Relaxed surfaces of Ru4Ta2SnGe (P4/mmm)

Miller indices refer to the conventional cell with roughly a = 4.2 Å, c = 6.9 Å. A slab's termination, or an adsorbate's site, needn't be the most stable one. Unless it was free, the lattice is the bulk crystal's, which may come from another functional.

A (112) slab (5 Ge, 20 Ru, 5 Sn and 10 Ta atoms), relaxed in r2SCAN:
40
Lattice="5.9769 0 0 0 9.0968 0 0 0 24.0309" pbc="T T F"
Sn 0 3.176 7.158
Ge 0 7.654 7.403
Ta 2.988 7.705 7.592
Ru 1.434 0.808 7.677
Ru 4.543 0.808 7.677
Ta 2.988 3.15 7.669
Ru 1.502 5.459 7.741
Ru 4.475 5.459 7.741
Ta 0 0.906 9.721
Ta 0 5.439 9.714
Sn 2.988 0.902 9.801
Ru 1.477 3.19 9.825
Ru 4.499 3.19 9.825
Ge 2.988 5.435 9.757
Ru 1.508 7.687 9.764
Ru 4.469 7.687 9.764
Ge 0 3.206 12.015
Ta 2.988 3.206 12.015
Ru 1.507 5.447 11.954
Ru 4.47 5.447 11.954
Sn 0 7.755 12.015
Ta 2.988 7.755 12.015
Ru 1.507 0.965 12.077
Ru 4.47 0.965 12.077
Ru 1.477 3.223 14.206
Ru 4.499 3.223 14.206
Sn 2.988 5.51 14.23
Ta 0 0.974 14.317
Ge 2.988 0.978 14.273
Ta 0 5.507 14.31
Ru 1.508 7.822 14.267
Ru 4.469 7.822 14.267
Ru 1.502 0.954 16.29
Ru 4.475 0.954 16.29
Ta 2.988 3.262 16.362
Ru 1.434 5.605 16.354
Ru 4.543 5.605 16.354
Ta 2.988 7.805 16.439
Ge 0 7.856 16.628
Sn 0 3.237 16.873

A (113) slab (12 Ge, 48 Ru, 12 Sn and 24 Ta atoms), relaxed in r2SCAN:
96
Lattice="5.9769 0 0 0 22.5749 0 0 0 25.7939" pbc="T T F"
Sn 0 2.735 7.388
Ta 2.988 2.929 7.836
Ge 2.988 18.448 8.148
Ru 1.519 16.403 8.174
Ru 4.458 16.403 8.174
Ru 1.474 4.865 8.397
Ru 4.503 4.865 8.397
Ge 0 7.058 8.405
Ta 0 18.362 8.395
Ta 2.988 7.053 8.635
Sn 0 11.447 8.909
Ru 1.517 20.491 8.881
Ru 4.46 20.491 8.881
Sn 2.988 0.128 8.967
Ru 1.425 9.1 9.124
Ru 4.552 9.1 9.124
Ta 0 0.16 9.225
Ta 2.988 11.309 9.461
Ru 1.505 2.31 9.933
Ru 4.472 2.31 9.933
Ru 1.513 13.474 9.928
Ru 4.464 13.474 9.928
Ge 0 15.547 9.968
Ta 2.988 15.678 10.063
Ta 0 4.437 10.395
Ge 2.988 4.46 10.428
Ru 1.483 17.921 10.56
Ru 4.494 17.921 10.56
Ru 1.514 6.581 10.802
Ru 4.463 6.581 10.802
Ta 2.988 20.124 10.901
Sn 0 20.167 10.995
Ta 0 8.831 11.211
Sn 2.988 8.806 11.25
Ru 1.488 22.388 11.505
Ru 4.489 22.388 11.505
Ru 1.477 11.006 11.622
Ru 4.5 11.006 11.622
Ta 0 13.154 11.942
Ge 2.988 13.183 11.953
Ge 0 1.91 12.119
Ta 2.988 1.871 12.082
Ru 1.484 15.348 12.306
Ru 4.493 15.348 12.306
Ru 1.502 4.02 12.58
Ru 4.475 4.02 12.58
Ta 0 17.516 12.696
Sn 2.988 17.54 12.762
Sn 0 6.247 13.032
Ta 2.988 6.27 13.098
Ru 1.486 19.767 13.214
Ru 4.491 19.767 13.214
Ru 1.505 8.439 13.488
Ru 4.472 8.439 13.488
Ta 0 21.916 13.711
Ge 2.988 21.877 13.675
Ge 0 10.604 13.841
Ta 2.988 10.633 13.852
Ru 1.512 12.78 14.172
Ru 4.465 12.78 14.172
Ru 1.501 1.399 14.289
Ru 4.476 1.399 14.289
Sn 0 14.981 14.544
Ta 2.988 14.956 14.583
Sn 2.988 3.62 14.799
Ta 0 3.662 14.893
Ru 1.475 17.206 14.992
Ru 4.502 17.206 14.992
Ru 1.505 5.866 15.234
Ru 4.472 5.866 15.234
Ge 0 19.327 15.366
Ta 2.988 19.35 15.399
Ta 0 8.108 15.731
Ge 2.988 8.24 15.826
Ru 1.475 10.313 15.866
Ru 4.502 10.313 15.866
Ru 1.483 21.476 15.861
Ru 4.494 21.476 15.861
Ta 0 12.478 16.333
Ta 2.988 1.052 16.569
Ru 1.563 14.686 16.67
Ru 4.414 14.686 16.67
Sn 0 1.083 16.827
Ru 1.472 3.295 16.913
Ru 4.505 3.295 16.913
Sn 2.988 12.34 16.885
Ta 0 16.734 17.159
Ta 2.988 5.425 17.399
Ge 2.988 16.729 17.389
Ru 1.514 18.922 17.397
Ru 4.463 18.922 17.397
Ge 0 5.339 17.646
Ru 1.469 7.384 17.62
Ru 4.508 7.384 17.62
Ta 0 20.858 17.958
Sn 2.988 21.052 18.406

A (111) slab (8 Ge, 32 Ru, 8 Sn and 16 Ta atoms), relaxed in r2SCAN:
64
Lattice="5.9769 0 0 0 14.9612 0 0 0 25.8585" pbc="T T F"
Ge 2.988 0.163 7.357
Ta 0 0.216 7.5
Sn 0 3.288 8.306
Ru 1.57 5.435 8.311
Ru 4.407 5.435 8.311
Ru 1.463 13.282 8.38
Ru 4.514 13.282 8.38
Sn 2.988 10.962 8.513
Ta 2.988 3.426 8.724
Ta 0 11.081 9.034
Ru 1.466 1.126 9.404
Ru 4.511 1.126 9.404
Ru 1.503 8.918 9.639
Ru 4.474 8.918 9.639
Ge 2.988 6.855 9.826
Ta 0 6.535 9.974
Ge 0 13.972 10.307
Ta 2.988 13.972 10.256
Ru 1.47 4.156 10.786
Ru 4.507 4.156 10.786
Ru 1.51 11.843 11.027
Ru 4.467 11.843 11.027
Ta 0 2.075 11.439
Sn 2.988 1.998 11.5
Ta 2.988 9.603 11.575
Sn 0 9.498 11.739
Ru 1.508 7.076 12.063
Ru 4.469 7.076 12.063
Ru 1.492 14.794 12.288
Ru 4.485 14.794 12.288
Ta 2.988 5.041 12.739
Ge 0 5.052 12.761
Ta 0 12.625 13.119
Ge 2.988 12.614 13.098
Ru 1.496 2.872 13.57
Ru 4.481 2.872 13.57
Ru 1.481 10.59 13.795
Ru 4.496 10.59 13.795
Sn 2.988 8.169 14.12
Ta 0 8.063 14.284
Ta 2.988 0.63 14.42
Sn 0 0.708 14.359
Ru 1.479 5.823 14.832
Ru 4.498 5.823 14.832
Ru 1.518 13.511 15.073
Ru 4.459 13.511 15.073
Ta 0 3.695 15.602
Ge 2.988 3.695 15.552
Ta 2.988 11.132 15.885
Ge 0 10.811 16.033
Ru 1.486 8.749 16.22
Ru 4.491 8.749 16.22
Ru 1.522 1.579 16.454
Ru 4.455 1.579 16.454
Ta 2.988 6.585 16.825
Ta 0 14.24 17.134
Sn 0 6.704 17.346
Ru 1.525 4.385 17.478
Ru 4.452 4.385 17.478
Ru 1.418 12.232 17.548
Ru 4.559 12.232 17.548
Sn 2.988 14.378 17.552
Ta 2.988 2.489 18.358
Ge 0 2.542 18.501
